Relaxed structures: ScOBr on Mo0.25W0.75S2

In the stack, the two sheets are strained by up to about 3% to share a cell.

The stack (Br30Mo6O30S48Sc30W18), relaxed in r2SCAN+rVV10:
162
Lattice="10.8258 0 0 0 19.3995 0 0 0 26.3991" pbc="T T F"
S 3.604 0 7.009
S 9.018 0 6.998
S 0.901 1.62 7.004
S 6.31 1.613 7.002
S 3.601 3.233 7.006
S 9.018 3.233 7.003
S 0.902 4.846 7.004
S 6.312 4.854 7.001
S 3.602 6.466 7.009
S 9.016 6.466 7.001
S 0.901 8.087 7.003
S 6.313 8.08 7.001
S 3.6 9.7 7.006
S 9.017 9.7 7.005
S 0.902 11.313 7.004
S 6.312 11.32 7.001
S 3.603 12.933 7.009
S 9.017 12.933 7
S 6.311 14.546 7.001
S 0.901 14.553 7.004
S 3.602 16.166 7.006
S 9.019 16.166 7.002
S 0.901 17.779 7.005
S 6.31 17.787 7.002
Mo 0.007 0 8.561
W 5.427 0 8.565
W 2.71 1.623 8.566
W 8.122 1.61 8.556
W 0.013 3.233 8.563
Mo 5.42 3.234 8.562
W 2.71 4.843 8.567
W 8.124 4.856 8.558
Mo 0.005 6.466 8.56
W 5.425 6.467 8.561
W 2.711 8.09 8.567
W 8.126 8.076 8.559
W 0.011 9.7 8.561
Mo 5.419 9.7 8.56
W 2.71 11.31 8.567
W 8.125 11.324 8.559
Mo 0.006 12.933 8.561
W 5.426 12.932 8.562
W 8.123 14.543 8.557
W 2.71 14.556 8.566
W 0.013 16.166 8.563
Mo 5.42 16.166 8.563
W 2.71 17.777 8.566
W 8.121 17.789 8.555
S 3.607 0 10.122
S 9.013 -0.001 10.109
S 0.897 1.621 10.126
S 6.316 1.616 10.123
S 3.607 3.232 10.126
S 9.014 3.229 10.111
S 0.896 4.849 10.122
S 6.316 4.856 10.117
S 3.607 6.466 10.126
S 9.016 6.464 10.12
S 0.895 8.086 10.12
S 6.317 8.082 10.113
S 3.606 9.7 10.13
S 9.016 9.701 10.12
S 0.895 11.312 10.121
S 6.317 11.316 10.114
S 3.607 12.934 10.125
S 9.015 12.937 10.118
S 6.316 14.543 10.12
S 0.897 14.55 10.125
S 3.607 16.167 10.124
S 9.013 16.169 10.108
S 0.898 17.78 10.128
S 6.315 17.785 10.124
Br 2.112 0.17 13.583
Br 5.721 0.169 13.583
Br 9.334 0.172 13.596
Br 2.115 4.049 13.585
Br 5.72 4.044 13.587
Br 9.334 4.057 13.59
Br 2.118 7.929 13.586
Br 5.718 7.928 13.594
Br 9.331 7.932 13.584
Br 2.117 11.811 13.586
Br 5.719 11.814 13.592
Br 9.333 11.804 13.586
Br 2.113 15.69 13.584
Br 5.721 15.695 13.585
Br 9.334 15.683 13.594
Sc 3.919 0.17 15.55
Sc 0.311 7.93 15.55
Sc 0.311 0.17 15.552
Sc 7.526 0.17 15.551
Sc 3.918 4.049 15.551
Sc 7.527 4.05 15.551
Sc 0.311 4.05 15.551
Sc 3.918 7.929 15.553
Sc 7.527 7.929 15.551
Sc 0.311 11.81 15.55
Sc 3.918 11.81 15.552
Sc 7.527 11.81 15.551
Sc 0.311 15.689 15.552
Sc 3.919 15.69 15.55
Sc 7.526 15.69 15.551
O 0.31 2.111 16.235
O 3.919 2.11 16.235
O 7.527 2.11 16.235
O 0.31 5.99 16.235
O 3.919 5.989 16.236
O 7.528 5.99 16.235
O 0.31 9.87 16.235
O 3.92 9.87 16.235
O 7.527 9.869 16.235
O 0.311 13.749 16.235
O 3.918 13.75 16.236
O 7.527 13.749 16.234
O 0.31 17.629 16.235
O 3.92 17.63 16.235
O 7.527 17.63 16.235
O 2.114 0.17 16.749
O 5.722 0.17 16.75
O 2.114 4.05 16.75
O 5.725 4.05 16.75
O 2.113 7.93 16.749
O 9.332 7.929 16.749
O 2.114 11.81 16.749
O 9.332 11.81 16.75
O 2.115 15.69 16.75
O 5.723 15.689 16.749
O 9.332 0.17 16.751
O 9.331 4.05 16.75
O 5.723 7.929 16.752
O 5.723 11.81 16.751
O 9.331 15.69 16.751
Sc 2.114 2.11 17.434
Sc 5.723 2.11 17.434
Sc 9.332 2.11 17.434
Sc 2.114 5.99 17.434
Sc 5.723 5.99 17.435
Sc 9.332 5.99 17.434
Sc 2.114 9.87 17.435
Sc 5.723 9.87 17.435
Sc 9.332 9.87 17.434
Sc 2.114 13.749 17.435
Sc 5.723 13.749 17.435
Sc 9.332 13.75 17.434
Sc 2.114 17.629 17.434
Sc 5.723 17.629 17.434
Sc 9.332 17.629 17.434
Br 0.31 2.11 19.397
Br 3.918 2.109 19.397
Br 7.527 2.111 19.396
Br 0.31 5.99 19.397
Br 3.918 5.989 19.397
Br 7.527 5.99 19.396
Br 0.31 9.869 19.397
Br 3.918 9.87 19.397
Br 7.527 9.869 19.397
Br 0.311 13.75 19.397
Br 7.528 13.75 19.396
Br 3.919 13.75 19.397
Br 0.31 17.63 19.396
Br 3.918 17.631 19.397
Br 7.527 17.629 19.397
